Relaxed surfaces of LaBi3S6 (P21/m)

Miller indices refer to the conventional cell with roughly a = 11.7 Å, b = 4.1 Å, c = 11.7 Å, beta = 107.0°. A slab's termination, or an adsorbate's site, needn't be the most stable one. Unless it was free, the lattice is the bulk crystal's, which may come from another functional.

A (001) slab (6 Bi, 2 La and 12 S atoms), relaxed in r2SCAN+rVV10:
20
Lattice="4.0303 0 0 0 11.6678 0 0 0 28.7495" pbc="T T F"
S 1.008 8.707 7.684
S 3.023 11.586 9.207
Bi 3.023 8.969 9.277
Bi 1.008 0.448 10.98
S 1.008 9.695 11.808
S 1.008 3.606 12.002
Bi 3.023 5.232 12.557
S 3.023 0.785 13.123
S 1.008 7.286 13.802
La 3.023 9.599 13.985
La 1.008 2.068 14.765
S 3.023 4.382 14.947
S 1.008 10.883 15.626
Bi 1.008 6.436 16.192
S 3.023 8.062 16.747
S 3.023 1.973 16.941
Bi 3.023 11.22 17.77
S 1.008 0.082 19.543
Bi 1.008 2.699 19.473
S 3.023 2.961 21.065

A (10-1) slab (12 Bi, 4 La and 24 S atoms), relaxed in r2SCAN+rVV10:
40
Lattice="4.0303 0 0 0 13.8532 0 0 0 35.3803" pbc="T T F"
Bi 1.008 8.753 8.052
S 3.023 7.2 8.657
S 1.008 2.747 9.727
S 1.008 9.971 10.17
Bi 3.023 4.416 10.475
S 3.023 13.545 11.31
S 1.008 6.31 11.628
La 3.023 8.401 11.735
Bi 1.008 1.28 12.028
S 3.023 3.519 12.878
S 1.008 10.014 13.308
Bi 3.023 12.143 13.913
La 1.008 5.181 14.431
S 3.023 7.301 14.477
S 1.008 13.768 14.651
Bi 1.008 9.08 15.818
S 3.023 3.578 16.021
S 3.023 10.855 16.34
Bi 1.008 1.565 17.104
S 1.008 6.374 17.233
S 3.023 0.191 18.147
Bi 3.023 4.999 18.276
S 1.008 9.563 19.04
S 1.008 2.986 19.36
Bi 3.023 11.338 19.562
S 3.023 6.65 20.729
La 3.023 1.383 20.95
S 1.008 13.117 20.903
Bi 1.008 8.274 21.467
S 3.023 10.403 22.072
S 1.008 3.046 22.503
Bi 3.023 5.284 23.352
La 1.008 12.016 23.645
S 3.023 0.254 23.752
S 1.008 6.873 24.07
Bi 1.008 2.148 24.906
S 3.023 10.446 25.21
S 3.023 3.817 25.653
S 1.008 13.217 26.724
Bi 3.023 11.665 27.329

A (100) slab (6 Bi, 2 La and 12 S atoms), relaxed in r2SCAN+rVV10:
20
Lattice="4.0303 0 0 0 11.5235 0 0 0 24.978" pbc="T T F"
S 1.008 5.583 7.897
Bi 1.008 8.68 7.872
S 1.008 11.185 8.198
Bi 3.023 4.126 8.742
S 3.023 8.414 9.498
S 1.008 2.144 10.067
La 3.023 11.455 10.311
S 3.023 5.034 11.168
S 1.008 10.066 12.008
Bi 1.008 3.452 12.275
Bi 3.023 8.071 12.703
S 3.023 1.457 12.97
S 1.008 6.49 13.81
La 1.008 0.068 14.667
S 3.023 9.379 14.911
S 1.008 3.109 15.48
Bi 1.008 7.397 16.236
S 3.023 0.338 16.78
Bi 3.023 2.843 17.106
S 3.023 5.94 17.081

A (10-2) slab (12 Bi, 4 La and 24 S atoms), relaxed in r2SCAN+rVV10:
40
Lattice="4.0303 0 0 0 22.8759 0 0 0 30.5896" pbc="T T F"
S 1.008 10.237 8.219
S 3.023 6.974 8.267
S 3.023 14.804 8.877
Bi 1.008 16.469 8.895
Bi 1.008 7.978 9.537
Bi 3.023 11.546 9.54
S 1.008 12.879 11.248
S 1.008 16.806 11.316
S 3.023 9.808 11.39
La 3.023 14.78 12.175
S 1.008 22.858 13.171
La 1.008 10.772 13.377
S 3.023 19.3 13.615
Bi 1.008 6.247 13.857
S 3.023 4.535 14.05
S 3.023 8.619 14.21
S 3.023 12.635 14.244
S 1.008 15.644 14.228
Bi 3.023 1.226 14.463
Bi 1.008 20.583 14.818
Bi 3.023 17.388 15.771
Bi 1.008 13.869 16.126
S 1.008 2.46 16.346
S 1.008 6.476 16.379
S 3.023 22.327 16.362
S 1.008 10.56 16.54
Bi 3.023 8.848 16.732
S 1.008 18.671 16.975
La 3.023 4.323 17.213
S 3.023 15.113 17.418
La 1.008 0.315 18.414
S 1.008 5.287 19.199
S 3.023 2.216 19.342
S 3.023 21.165 19.274
Bi 1.008 3.549 21.05
Bi 3.023 7.118 21.053
S 1.008 0.291 21.712
Bi 3.023 21.502 21.695
S 1.008 8.121 22.323
S 3.023 4.858 22.371
